Relaxed surfaces of Sr2IrSi (R3m)

Miller indices refer to the conventional cell with roughly a = 4.2 Å, c = 25.0 Å. A slab's termination, or an adsorbate's site, needn't be the most stable one. Unless it was free, the lattice is the bulk crystal's, which may come from another functional.

A (0001) slab with CO added as an adsorbate (1 C, 3 Ir, 1 O, 3 Si and 6 Sr atoms), relaxed in RPBE with the first 9 atoms held:
14
Lattice="0 7.2064 0 -6.2409 3.6032 0 0 0 19.7597" pbc="T T F"
Sr 0 0 6.503
Sr -2.08 3.603 6.503
Sr -4.161 7.206 6.503
Ir -2.08 1.201 8.63
Si -4.161 2.402 8.628
Si 0 2.402 8.628
Ir -4.161 4.804 8.63
Ir 0 4.804 8.63
Si -2.08 6.005 8.628
Sr -6.186 3.635 10.829
Sr -2.108 3.609 10.822
Sr -4.169 7.179 10.822
C -4.278 4.736 12.241
O -3.261 5.324 12.629

A (0001) slab with CO added as an adsorbate (1 C, 3 Ir, 1 O, 3 Si and 6 Sr atoms), relaxed in RPBE with the first 9 atoms held:
14
Lattice="0 7.2064 0 -6.2409 3.6032 0 0 0 19.7597" pbc="T T F"
Sr 0 0 6.503
Sr -2.08 3.603 6.503
Sr -4.161 7.206 6.503
Ir -2.08 1.201 8.63
Si -4.161 2.402 8.628
Si 0 2.402 8.628
Ir -4.161 4.804 8.63
Ir 0 4.804 8.63
Si -2.08 6.005 8.628
Sr -2.112 3.574 10.802
Sr -4.161 7.252 10.816
Sr -6.209 10.781 10.802
C -4.161 9.423 12.356
O -4.161 3.369 12.767

A (0001) slab with CO added as an adsorbate (1 C, 3 Ir, 1 O, 3 Si and 6 Sr atoms), relaxed in RPBE with the first 9 atoms held:
14
Lattice="0 7.2064 0 -6.2409 3.6032 0 0 0 19.7597" pbc="T T F"
Sr 0 0 6.503
Sr -2.08 3.603 6.503
Sr -4.161 7.206 6.503
Ir -2.08 1.201 8.63
Si -4.161 2.402 8.628
Si 0 2.402 8.628
Ir -4.161 4.804 8.63
Ir 0 4.804 8.63
Si -2.08 6.005 8.628
Sr 0 0 10.762
Sr -2.08 3.603 10.759
Sr -4.161 7.206 10.759
C 0 0 13.571
O 0 0 14.728

A (0001) slab (2 Ir, 2 Si and 4 Sr atoms), relaxed in RPBE with the first 2 atoms held:
8
Lattice="4.1606 0 0 -2.0803 3.6032 0 0 0 27.9892" pbc="T T F"
Sr 0 0 12.06
Sr 0 2.402 15.93
Sr 0 0 7.715
Ir 2.08 1.201 9.773
Si 0 2.402 9.866
Si 2.08 1.201 18.124
Ir 0 0 18.212
Sr 0 2.402 20.273

A (0001) slab (2 Ir, 2 Si and 4 Sr atoms), relaxed in RPBE with the first 4 atoms held:
8
Lattice="4.1606 0 0 -2.0803 3.6032 0 0 0 27.9892" pbc="T T F"
Sr 0 0 6.465
Ir 2.08 1.201 8.523
Si 0 2.402 8.616
Sr 0 0 10.81
Sr 0 2.402 14.875
Ir 0 0 17.136
Si 2.08 1.201 17.057
Sr 0 2.402 19.208

A (0001) slab with C added as an adsorbate (1 C, 6 Ir, 6 Si and 12 Sr atoms), relaxed in RPBE with the first 12 atoms held:
25
Lattice="0 7.2064 0 -6.2409 3.6032 0 0 0 27.9892" pbc="T T F"
Sr 0 0 6.465
Sr -2.08 3.603 6.465
Sr -4.161 7.206 6.465
Ir -2.08 1.201 8.523
Ir -4.161 4.804 8.523
Ir 0 4.804 8.523
Si -4.161 2.402 8.616
Si 0 2.402 8.616
Si -2.08 6.005 8.616
Sr 0 0 10.81
Sr -2.08 3.603 10.81
Sr -4.161 7.206 10.81
Sr -4.064 2.412 14.886
Sr -0.063 2.366 14.905
Sr -2.024 6.084 14.886
Si -4.111 4.851 16.977
Ir -4.129 7.224 16.977
Si -6.175 8.427 16.977
Ir -6.116 3.602 17.169
Ir -2.019 3.713 17.169
Si -1.907 1.301 17.448
C -3.211 7.755 18.626
Sr -5.899 6.203 19.296
Sr -4.075 2.685 19.438
Sr -1.792 5.938 19.438

A (0001) slab (6 Ir, 6 Si and 12 Sr atoms), relaxed in RPBE with the first 12 atoms held:
24
Lattice="0 7.2064 0 -6.2409 3.6032 0 0 0 27.9892" pbc="T T F"
Sr 0 0 6.465
Sr -2.08 3.603 6.465
Sr -4.161 7.206 6.465
Ir -2.08 1.201 8.523
Ir -4.161 4.804 8.523
Ir 0 4.804 8.523
Si -4.161 2.402 8.616
Si 0 2.402 8.616
Si -2.08 6.005 8.616
Sr 0 0 10.81
Sr -2.08 3.603 10.81
Sr -4.161 7.206 10.81
Sr -6.145 6.061 14.849
Sr -4.073 2.457 14.855
Sr -1.989 6.054 14.855
Si -1.952 1.275 17.057
Ir -6.14 3.632 17.126
Ir -2.005 3.676 17.126
Si -4.09 4.879 17.057
Ir -4.036 7.278 17.126
Si -6.141 8.431 17.057
Sr -4.057 2.461 19.216
Sr -6.142 6.063 19.211
Sr -1.978 6.066 19.216

A (0001) slab with CH3 added as an adsorbate (1 C, 3 H, 6 Ir, 6 Si and 12 Sr atoms), relaxed in RPBE with the first 12 atoms held:
28
Lattice="0 7.2064 0 -6.2409 3.6032 0 0 0 27.9892" pbc="T T F"
Sr -4.161 2.402 6.466
Sr 0 2.402 6.466
Sr -2.08 6.005 6.466
Ir 0 0 8.528
Ir -2.08 3.603 8.528
Ir -4.161 7.206 8.528
Si -2.08 1.201 8.615
Si -4.161 4.804 8.615
Si 0 4.804 8.615
Sr -4.161 2.402 10.81
Sr 0 2.402 10.81
Sr -2.08 6.005 10.81
Sr -2.061 3.622 14.873
Sr -4.169 7.177 14.873
Sr -0.036 7.225 14.873
Si -4.169 9.612 16.943
Si -0.009 2.403 17.148
Ir -4.169 4.812 17.121
Ir -0.012 4.804 17.121
Si -2.087 6.007 17.148
Ir -2.085 8.407 17.121
Sr -2.232 3.522 19.259
Sr -4.169 7.372 19.257
Sr -6.105 10.728 19.259
C -4.165 9.597 21.105
H -4.149 3.383 21.613
H -5.038 9.093 21.584
H -3.296 9.072 21.571

A (0001) slab with CH3 added as an adsorbate (1 C, 3 H, 6 Ir, 6 Si and 12 Sr atoms), relaxed in RPBE with the first 12 atoms held:
28
Lattice="0 7.2064 0 -6.2409 3.6032 0 0 0 27.9892" pbc="T T F"
Sr 0 0 6.465
Sr -2.08 3.603 6.465
Sr -4.161 7.206 6.465
Ir -2.08 1.201 8.523
Ir -4.161 4.804 8.523
Ir 0 4.804 8.523
Si -4.161 2.402 8.616
Si 0 2.402 8.616
Si -2.08 6.005 8.616
Sr 0 0 10.81
Sr -2.08 3.603 10.81
Sr -4.161 7.206 10.81
Sr -4.146 2.394 14.87
Sr 0 2.419 14.87
Sr -2.095 5.997 14.87
Ir 0 0 16.95
Si -2.093 1.209 17.068
Si -4.148 4.812 17.068
Si 0 4.789 17.068
Ir -2.08 3.603 17.228
Ir -4.161 7.206 17.228
Sr 0 2.24 19.253
Sr -4.301 2.483 19.253
Sr -1.94 6.086 19.253
C 0 0 21.168
H -5.398 4.15 21.655
H -0.895 7.663 21.655
H -6.189 9.806 21.655

A (0001) slab with N added as an adsorbate (6 Ir, 1 N, 6 Si and 12 Sr atoms), relaxed in RPBE with the first 12 atoms held:
25
Lattice="0 7.2064 0 -6.2409 3.6032 0 0 0 27.9892" pbc="T T F"
Sr 0 0 6.465
Sr -2.08 3.603 6.465
Sr -4.161 7.206 6.465
Ir -2.08 1.201 8.523
Ir -4.161 4.804 8.523
Ir 0 4.804 8.523
Si -4.161 2.402 8.616
Si 0 2.402 8.616
Si -2.08 6.005 8.616
Sr 0 0 10.81
Sr -2.08 3.603 10.81
Sr -4.161 7.206 10.81
Sr -4.163 2.404 14.883
Sr 0 2.399 14.883
Sr -2.078 6.007 14.883
Si -2.087 1.205 17.043
Si -4.154 4.808 17.043
Si 0 4.796 17.043
Ir -2.08 3.603 17.163
Ir -4.161 7.206 17.163
Ir 0 0 17.285
N 0 0 19.404
Sr -4.175 2.41 19.416
Sr 0 2.386 19.416
Sr -2.066 6.014 19.416

A (0001) slab with O added as an adsorbate (6 Ir, 1 O, 6 Si and 12 Sr atoms), relaxed in RPBE with the first 12 atoms held:
25
Lattice="0 7.2064 0 -6.2409 3.6032 0 0 0 27.9892" pbc="T T F"
Sr 0 0 6.465
Sr -2.08 3.603 6.465
Sr -4.161 7.206 6.465
Ir -2.08 1.201 8.523
Ir -4.161 4.804 8.523
Ir 0 4.804 8.523
Si -4.161 2.402 8.616
Si 0 2.402 8.616
Si -2.08 6.005 8.616
Sr 0 0 10.81
Sr -2.08 3.603 10.81
Sr -4.161 7.206 10.81
Sr -4.203 2.426 14.889
Sr -6.199 6.03 14.889
Sr -2.08 5.957 14.889
Si -2.08 1.201 16.927
Ir -6.238 3.602 17.074
Ir -2.08 3.607 17.074
Ir -4.164 7.205 17.074
Si -4.161 4.804 17.21
Si 0 4.804 17.21
Sr -3.925 2.266 19.358
Sr -0.236 2.266 19.358
Sr -2.08 6.278 19.358
O -2.08 1.201 20.283

A (0001) slab with CO added as an adsorbate (1 C, 6 Ir, 1 O, 6 Si and 12 Sr atoms), relaxed in RPBE with the first 12 atoms held:
26
Lattice="0 7.2064 0 -6.2409 3.6032 0 0 0 27.9892" pbc="T T F"
Sr 0 0 6.465
Sr -2.08 3.603 6.465
Sr -4.161 7.206 6.465
Ir -2.08 1.201 8.523
Ir -4.161 4.804 8.523
Ir 0 4.804 8.523
Si -4.161 2.402 8.616
Si 0 2.402 8.616
Si -2.08 6.005 8.616
Sr 0 0 10.81
Sr -2.08 3.603 10.81
Sr -4.161 7.206 10.81
Sr -6.233 5.991 14.891
Sr -2.067 5.984 14.881
Sr -4.144 9.578 14.891
Ir -0.013 7.169 17.016
Si -2.06 1.221 17.11
Si -4.179 4.763 17.078
Si -6.186 8.37 17.11
Ir -2.066 3.62 17.174
Ir -4.113 7.164 17.174
Sr -6.219 5.959 19.283
Sr -2.007 6.018 19.306
Sr -4.164 9.605 19.283
C -0.1 7.118 20.716
O -5.327 4.101 21.109

A (0001) slab with CO added as an adsorbate (1 C, 6 Ir, 1 O, 6 Si and 12 Sr atoms), relaxed in RPBE with the first 12 atoms held:
26
Lattice="0 7.2064 0 -6.2409 3.6032 0 0 0 27.9892" pbc="T T F"
Sr 0 0 6.465
Sr -2.08 3.603 6.465
Sr -4.161 7.206 6.465
Ir -2.08 1.201 8.523
Ir -4.161 4.804 8.523
Ir 0 4.804 8.523
Si -4.161 2.402 8.616
Si 0 2.402 8.616
Si -2.08 6.005 8.616
Sr 0 0 10.81
Sr -2.08 3.603 10.81
Sr -4.161 7.206 10.81
Sr -4.132 2.413 14.885
Sr -6.216 6.014 14.888
Sr -2.054 6.032 14.89
Si -2.016 1.216 17.113
Ir -6.184 3.584 17.094
Ir -2.088 3.632 17.102
Si -4.151 4.852 17.108
Ir -4.133 7.245 17.087
Si -6.239 8.385 17.107
Sr -4.096 2.382 19.255
Sr -0.008 2.386 19.26
Sr -2.053 6.07 19.269
C -2.056 8.239 20.826
O -2.032 2.151 21.311

A (0001) slab with CO added as an adsorbate (1 C, 6 Ir, 1 O, 6 Si and 12 Sr atoms), relaxed in RPBE with the first 12 atoms held:
26
Lattice="0 7.2064 0 -6.2409 3.6032 0 0 0 27.9892" pbc="T T F"
Sr 0 0 6.465
Sr -2.08 3.603 6.465
Sr -4.161 7.206 6.465
Ir -2.08 1.201 8.523
Ir -4.161 4.804 8.523
Ir 0 4.804 8.523
Si -4.161 2.402 8.616
Si 0 2.402 8.616
Si -2.08 6.005 8.616
Sr 0 0 10.81
Sr -2.08 3.603 10.81
Sr -4.161 7.206 10.81
Sr -4.161 2.402 14.887
Sr 0 2.402 14.863
Sr -2.08 6.005 14.887
Ir 0 0.106 17.116
Ir -1.989 3.55 17.116
Si -4.066 4.75 17.074
Si 0 4.913 17.074
Ir -4.252 7.154 17.116
Si -2.175 8.353 17.074
Sr -4.161 2.402 19.203
Sr 0 2.402 19.24
Sr -2.08 6.005 19.203
C 0 2.402 22.056
O 0 2.402 23.213

A (0001) slab with N added as an adsorbate (3 Ir, 1 N, 3 Si and 6 Sr atoms), relaxed in RPBE with the first 9 atoms held:
13
Lattice="0 7.2064 0 -6.2409 3.6032 0 0 0 19.7597" pbc="T T F"
Sr 0 0 6.503
Sr -2.08 3.603 6.503
Sr -4.161 7.206 6.503
Ir -2.08 1.201 8.63
Si -4.161 2.402 8.628
Si 0 2.402 8.628
Ir -4.161 4.804 8.63
Ir 0 4.804 8.63
Si -2.08 6.005 8.628
Sr -2.039 3.627 10.936
N 0 4.804 10.878
Sr -4.202 7.23 10.936
Sr 0 7.159 10.936

A (0001) slab with N added as an adsorbate (3 Ir, 1 N, 3 Si and 6 Sr atoms), relaxed in RPBE with the first 9 atoms held:
13
Lattice="0 7.2064 0 -6.2409 3.6032 0 0 0 19.7597" pbc="T T F"
Sr 0 0 6.503
Sr -2.08 3.603 6.503
Sr -4.161 7.206 6.503
Ir -2.08 1.201 8.63
Si -4.161 2.402 8.628
Si 0 2.402 8.628
Ir -4.161 4.804 8.63
Ir 0 4.804 8.63
Si -2.08 6.005 8.628
Sr -6.091 3.516 10.947
Sr -2.231 3.517 10.947
Sr -4.161 7.38 10.947
N -4.16 2.402 11.588

A (0001) slab with H added as an adsorbate (1 H, 6 Ir, 6 Si and 12 Sr atoms), relaxed in RPBE with the first 12 atoms held:
25
Lattice="0 7.2064 0 -6.2409 3.6032 0 0 0 27.9892" pbc="T T F"
Sr 0 0 6.465
Sr -2.08 3.603 6.465
Sr -4.161 7.206 6.465
Ir -2.08 1.201 8.523
Ir -4.161 4.804 8.523
Ir 0 4.804 8.523
Si -4.161 2.402 8.616
Si 0 2.402 8.616
Si -2.08 6.005 8.616
Sr 0 0 10.81
Sr -2.08 3.603 10.81
Sr -4.161 7.206 10.81
Sr -4.184 2.416 14.884
Sr -6.217 6.019 14.884
Sr -2.08 5.978 14.884
Si -2.08 1.201 16.962
Ir -6.234 3.599 17.123
Ir -2.08 3.611 17.123
Ir -4.167 7.203 17.123
Si -4.161 4.804 17.156
Si 0 4.804 17.156
Sr -4.026 2.324 19.27
Sr -0.135 2.324 19.27
Sr -2.08 6.161 19.27
H -2.08 1.201 20.48

A (0001) slab with S added as an adsorbate (6 Ir, 1 S, 6 Si and 12 Sr atoms), relaxed in RPBE with the first 12 atoms held:
25
Lattice="0 7.2064 0 -6.2409 3.6032 0 0 0 27.9892" pbc="T T F"
Sr 0 0 6.465
Sr -2.08 3.603 6.465
Sr -4.161 7.206 6.465
Ir -2.08 1.201 8.523
Ir -4.161 4.804 8.523
Ir 0 4.804 8.523
Si -4.161 2.402 8.616
Si 0 2.402 8.616
Si -2.08 6.005 8.616
Sr 0 0 10.81
Sr -2.08 3.603 10.81
Sr -4.161 7.206 10.81
Sr -4.187 2.417 14.901
Sr -6.215 6.02 14.901
Sr -2.08 5.975 14.901
Si -2.08 1.201 17.001
Ir 0 0 17.098
Ir -2.08 3.604 17.098
Ir -4.161 7.206 17.098
Si -4.161 4.804 17.169
Si 0 4.804 17.169
Sr -4.04 2.333 19.332
Sr -0.121 2.333 19.332
Sr -2.08 6.145 19.332
S -2.08 1.201 21.048

A (0001) slab with S added as an adsorbate (6 Ir, 1 S, 6 Si and 12 Sr atoms), relaxed in RPBE with the first 12 atoms held:
25
Lattice="0 7.2064 0 -6.2409 3.6032 0 0 0 27.9892" pbc="T T F"
Sr 0 0 6.465
Sr -2.08 3.603 6.465
Sr -4.161 7.206 6.465
Ir -2.08 1.201 8.523
Ir -4.161 4.804 8.523
Ir 0 4.804 8.523
Si -4.161 2.402 8.616
Si 0 2.402 8.616
Si -2.08 6.005 8.616
Sr 0 0 10.81
Sr -2.08 3.603 10.81
Sr -4.161 7.206 10.81
Sr -4.158 2.401 14.89
Sr 0 2.405 14.89
Sr -2.083 6.004 14.89
Ir 0 0 16.94
Si -2.096 1.21 17.096
Si -4.145 4.813 17.096
Si 0 4.787 17.096
Ir -2.08 3.603 17.198
Ir -4.161 7.206 17.198
Sr 0 2.273 19.337
Sr -4.272 2.467 19.337
Sr -1.969 6.07 19.337
S 0 0 21.06

A (0001) slab (2 Ir, 2 Si and 4 Sr atoms), relaxed in RPBE with the first 4 atoms held:
8
Lattice="4.1425 0 0 -2.0713 3.5875 0 0 0 28.161" pbc="T T F"
Sr 0 0 6.487
Ir 2.071 1.196 8.568
Si 0 2.392 8.66
Sr 0 0 10.866
Sr 0 2.392 14.923
Si 2.071 1.196 17.12
Ir 0 0 17.204
Sr 0 2.392 19.288

A (0001) slab with C added as an adsorbate (1 C, 6 Ir, 6 Si and 12 Sr atoms), relaxed in RPBE with the first 12 atoms held:
25
Lattice="0 7.1751 0 -6.2138 3.5875 0 0 0 28.161" pbc="T T F"
Sr 0 0 6.487
Sr -2.071 3.588 6.487
Sr -4.143 7.175 6.487
Ir -2.071 1.196 8.568
Ir -4.143 4.783 8.568
Ir 0 4.783 8.568
Si -4.143 2.392 8.66
Si 0 2.392 8.66
Si -2.071 5.979 8.66
Sr 0 0 10.866
Sr -2.071 3.588 10.866
Sr -4.143 7.175 10.866
Sr -2.149 6.024 14.866
Sr -0.046 2.432 14.958
Sr -4.2 9.587 14.958
Ir -0.002 0.167 17.089
Ir -2.217 3.505 17.089
Si -0.263 4.935 17.077
Si -4.096 4.934 17.178
Si -2.179 8.256 17.178
Ir -4.295 7.263 17.341
C -5.647 8.044 18.676
Sr -1.853 5.853 19.4
Sr -0.131 2.249 19.549
Sr -4.084 2.577 19.549

A (0001) slab with C added as an adsorbate (1 C, 6 Ir, 6 Si and 12 Sr atoms), relaxed in RPBE with the first 12 atoms held:
25
Lattice="0 7.1751 0 -6.2138 3.5875 0 0 0 28.161" pbc="T T F"
Sr -4.143 2.392 6.488
Sr 0 2.392 6.488
Sr -2.071 5.979 6.488
Ir 0 0 8.572
Ir -2.071 3.588 8.572
Ir -4.143 7.175 8.572
Si -2.071 1.196 8.659
Si -4.143 4.783 8.659
Si 0 4.783 8.659
Sr -4.143 2.392 10.866
Sr 0 2.392 10.866
Sr -2.071 5.979 10.866
Sr -6.204 3.582 14.888
Sr -2.071 3.599 14.888
Sr -4.152 7.169 14.888
Si -4.133 2.386 17.022
Si -0.009 2.386 17.022
Si -2.071 5.99 17.022
Ir -4.143 4.783 17.259
Ir 0 4.783 17.259
Ir -2.071 1.196 17.511
C -2.071 1.196 19.358
Sr -6.04 3.487 19.453
Sr -2.071 3.788 19.453
Sr -4.316 7.075 19.453

A (0001) slab with C added as an adsorbate (1 C, 6 Ir, 6 Si and 12 Sr atoms), relaxed in RPBE with the first 12 atoms held:
25
Lattice="0 7.1751 0 -6.2138 3.5875 0 0 0 28.161" pbc="T T F"
Sr 0 0 6.487
Sr -2.071 3.588 6.487
Sr -4.143 7.175 6.487
Ir -2.071 1.196 8.568
Ir -4.143 4.783 8.568
Ir 0 4.783 8.568
Si -4.143 2.392 8.66
Si 0 2.392 8.66
Si -2.071 5.979 8.66
Sr 0 0 10.866
Sr -2.071 3.588 10.866
Sr -4.143 7.175 10.866
Sr -4.133 2.386 14.89
Sr 0 2.403 14.89
Sr -2.081 5.974 14.89
Si -2.062 1.191 17.027
Si -4.151 4.778 17.027
Si 0 4.794 17.027
Ir -2.071 3.588 17.26
Ir -4.143 7.175 17.26
Ir 0 0 17.512
C 0 0 19.359
Sr -3.97 2.292 19.456
Sr 0 2.591 19.456
Sr -2.244 5.879 19.456

A (0001) slab with CH3 added as an adsorbate (1 C, 3 H, 6 Ir, 6 Si and 12 Sr atoms), relaxed in RPBE with the first 12 atoms held:
28
Lattice="0 7.1751 0 -6.2138 3.5875 0 0 0 28.161" pbc="T T F"
Sr -4.143 2.392 6.488
Sr 0 2.392 6.488
Sr -2.071 5.979 6.488
Ir 0 0 8.572
Ir -2.071 3.588 8.572
Ir -4.143 7.175 8.572
Si -2.071 1.196 8.659
Si -4.143 4.783 8.659
Si 0 4.783 8.659
Sr -4.143 2.392 10.866
Sr 0 2.392 10.866
Sr -2.071 5.979 10.866
Sr -0.082 0.084 14.936
Sr -2.185 3.617 14.936
Sr -4.276 7.252 14.914
Si -2.115 6.004 17.01
Si -0.213 2.415 17.214
Si -4.269 2.565 17.214
Ir -0.046 4.81 17.186
Ir -4.273 4.944 17.182
Ir -2.276 8.404 17.182
Sr -2.204 3.827 19.32
Sr -0.273 7.171 19.32
Sr -4.138 7.172 19.357
C -2.206 6.057 21.181
H -3.085 5.558 21.656
H -1.343 5.559 21.684
H -2.213 7.067 21.656

A (0001) slab with CH3 added as an adsorbate (1 C, 3 H, 6 Ir, 6 Si and 12 Sr atoms), relaxed in RPBE with the first 12 atoms held:
28
Lattice="0 7.1751 0 -6.2138 3.5875 0 0 0 28.161" pbc="T T F"
Sr 0 0 6.487
Sr -2.071 3.588 6.487
Sr -4.143 7.175 6.487
Ir -2.071 1.196 8.568
Ir -4.143 4.783 8.568
Ir 0 4.783 8.568
Si -4.143 2.392 8.66
Si 0 2.392 8.66
Si -2.071 5.979 8.66
Sr 0 0 10.866
Sr -2.071 3.588 10.866
Sr -4.143 7.175 10.866
Sr -4.125 2.382 14.916
Sr 0 2.412 14.916
Sr -2.088 5.969 14.916
Ir 0 0 17.001
Si -2.083 1.202 17.127
Si -4.131 4.79 17.127
Si 0 4.77 17.127
Ir -2.071 3.588 17.287
Ir -4.143 7.175 17.292
Sr -0.001 2.225 19.324
Sr -4.286 2.476 19.324
Sr -1.926 6.062 19.324
C 0 0 21.252
H -5.402 4.182 21.735
H -0.92 7.581 21.735
H -6.105 9.763 21.735

A (0001) slab with N added as an adsorbate (6 Ir, 1 N, 6 Si and 12 Sr atoms), relaxed in RPBE with the first 12 atoms held:
25
Lattice="0 7.1751 0 -6.2138 3.5875 0 0 0 28.161" pbc="T T F"
Sr 0 0 6.487
Sr -2.071 3.588 6.487
Sr -4.143 7.175 6.487
Ir -2.071 1.196 8.568
Ir -4.143 4.783 8.568
Ir 0 4.783 8.568
Si -4.143 2.392 8.66
Si 0 2.392 8.66
Si -2.071 5.979 8.66
Sr 0 0 10.866
Sr -2.071 3.588 10.866
Sr -4.143 7.175 10.866
Sr -4.146 2.394 14.924
Sr 0 2.388 14.924
Sr -2.068 5.981 14.924
Si -2.076 1.199 17.1
Si -4.138 4.786 17.1
Si 0 4.778 17.1
Ir -2.071 3.588 17.217
Ir -4.143 7.175 17.217
Ir 0 0 17.339
N 0 0 19.457
Sr -4.15 2.396 19.489
Sr 0 2.383 19.489
Sr -2.064 5.984 19.489

A (0001) slab with O added as an adsorbate (6 Ir, 1 O, 6 Si and 12 Sr atoms), relaxed in RPBE with the first 12 atoms held:
25
Lattice="0 7.1751 0 -6.2138 3.5875 0 0 0 28.161" pbc="T T F"
Sr 0 0 6.487
Sr -2.071 3.588 6.487
Sr -4.143 7.175 6.487
Ir -2.071 1.196 8.568
Ir -4.143 4.783 8.568
Ir 0 4.783 8.568
Si -4.143 2.392 8.66
Si 0 2.392 8.66
Si -2.071 5.979 8.66
Sr 0 0 10.866
Sr -2.071 3.588 10.866
Sr -4.143 7.175 10.866
Sr -4.185 2.416 14.937
Sr -2.071 5.93 14.937
Sr -6.171 6.004 14.937
Si -2.071 1.196 16.985
Ir -6.211 3.586 17.137
Ir -2.071 3.59 17.137
Ir -4.145 7.174 17.137
Si -4.143 4.783 17.275
Si 0 4.783 17.275
Sr -3.913 2.259 19.433
Sr -0.229 2.259 19.433
Sr -2.071 6.244 19.433
O -2.071 1.196 20.358

A (0001) slab with CO added as an adsorbate (1 C, 6 Ir, 1 O, 6 Si and 12 Sr atoms), relaxed in RPBE with the first 12 atoms held:
26
Lattice="0 7.1751 0 -6.2138 3.5875 0 0 0 28.161" pbc="T T F"
Sr 0 0 6.487
Sr -2.071 3.588 6.487
Sr -4.143 7.175 6.487
Ir -2.071 1.196 8.568
Ir -4.143 4.783 8.568
Ir 0 4.783 8.568
Si -4.143 2.392 8.66
Si 0 2.392 8.66
Si -2.071 5.979 8.66
Sr 0 0 10.866
Sr -2.071 3.588 10.866
Sr -4.143 7.175 10.866
Sr -6.202 5.969 14.934
Sr -2.055 5.959 14.929
Sr -4.119 9.537 14.934
Si -4.131 4.753 17.139
Ir -6.205 10.741 17.076
Si -2.052 1.187 17.165
Ir -2.051 3.58 17.233
Ir -4.115 7.143 17.233
Si -6.18 8.352 17.165
Sr -6.196 5.929 19.359
Sr -1.998 5.99 19.373
Sr -4.149 9.559 19.359
C -0.099 7.086 20.785
O -5.294 4.087 21.169

A (0001) slab with CO added as an adsorbate (1 C, 6 Ir, 1 O, 6 Si and 12 Sr atoms), relaxed in RPBE with the first 12 atoms held:
26
Lattice="0 7.1751 0 -6.2138 3.5875 0 0 0 28.161" pbc="T T F"
Sr 0 0 6.487
Sr -2.071 3.588 6.487
Sr -4.143 7.175 6.487
Ir -2.071 1.196 8.568
Ir -4.143 4.783 8.568
Ir 0 4.783 8.568
Si -4.143 2.392 8.66
Si 0 2.392 8.66
Si -2.071 5.979 8.66
Sr 0 0 10.866
Sr -2.071 3.588 10.866
Sr -4.143 7.175 10.866
Sr -4.117 2.403 14.918
Sr -6.194 5.988 14.936
Sr -2.048 6.006 14.944
Ir -6.122 3.554 17.149
Ir -4.126 7.26 17.138
Si -1.973 1.179 17.183
Ir -2.119 3.588 17.155
Si -0.05 4.744 17.166
Si -4.131 4.883 17.168
Sr -4.088 2.372 19.334
Sr -0.008 2.378 19.336
Sr -2.049 6.036 19.338
C -2.042 8.2 20.885
O -1.984 2.136 21.384

A (0001) slab with CO added as an adsorbate (1 C, 6 Ir, 1 O, 6 Si and 12 Sr atoms), relaxed in RPBE with the first 12 atoms held:
26
Lattice="0 7.1751 0 -6.2138 3.5875 0 0 0 28.161" pbc="T T F"
Sr 0 0 6.487
Sr -2.071 3.588 6.487
Sr -4.143 7.175 6.487
Ir -2.071 1.196 8.568
Ir -4.143 4.783 8.568
Ir 0 4.783 8.568
Si -4.143 2.392 8.66
Si 0 2.392 8.66
Si -2.071 5.979 8.66
Sr 0 0 10.866
Sr -2.071 3.588 10.866
Sr -4.143 7.175 10.866
Sr -4.143 2.392 14.925
Sr 0 2.392 14.906
Sr -2.071 5.979 14.925
Si -4.05 4.73 17.132
Si 0 4.89 17.132
Si -2.164 8.318 17.132
Ir 0 0.1 17.181
Ir -1.985 3.538 17.181
Ir -4.229 7.125 17.181
Sr -4.143 2.392 19.277
Sr 0 2.392 19.314
Sr -2.071 5.979 19.277
C 0 2.392 22.116
O 0 2.392 23.273

A (0001) slab with N added as an adsorbate (3 Ir, 1 N, 3 Si and 6 Sr atoms), relaxed in RPBE with the first 9 atoms held:
13
Lattice="0 7.1751 0 -6.2138 3.5875 0 0 0 19.8158" pbc="T T F"
Sr 0 0 6.515
Sr -2.071 3.588 6.515
Sr -4.143 7.175 6.515
Ir -2.071 1.196 8.657
Si -4.143 2.392 8.657
Si 0 2.392 8.657
Ir -4.143 4.783 8.657
Ir 0 4.783 8.657
Si -2.071 5.979 8.657
N 0 4.783 10.919
Sr -2.034 3.609 10.982
Sr 0 7.132 10.983
Sr -4.179 7.197 10.982

A (0001) slab with N added as an adsorbate (3 Ir, 1 N, 3 Si and 6 Sr atoms), relaxed in RPBE with the first 9 atoms held:
13
Lattice="0 7.1751 0 -6.2138 3.5875 0 0 0 19.8158" pbc="T T F"
Sr 0 0 6.515
Sr -2.071 3.588 6.515
Sr -4.143 7.175 6.515
Ir -2.071 1.196 8.657
Si -4.143 2.392 8.657
Si 0 2.392 8.657
Ir -4.143 4.783 8.657
Ir 0 4.783 8.657
Si -2.071 5.979 8.657
Sr -2.071 3.767 11
Sr -3.988 7.086 10.998
Sr -0.155 7.086 10.998
N -2.071 5.98 11.678
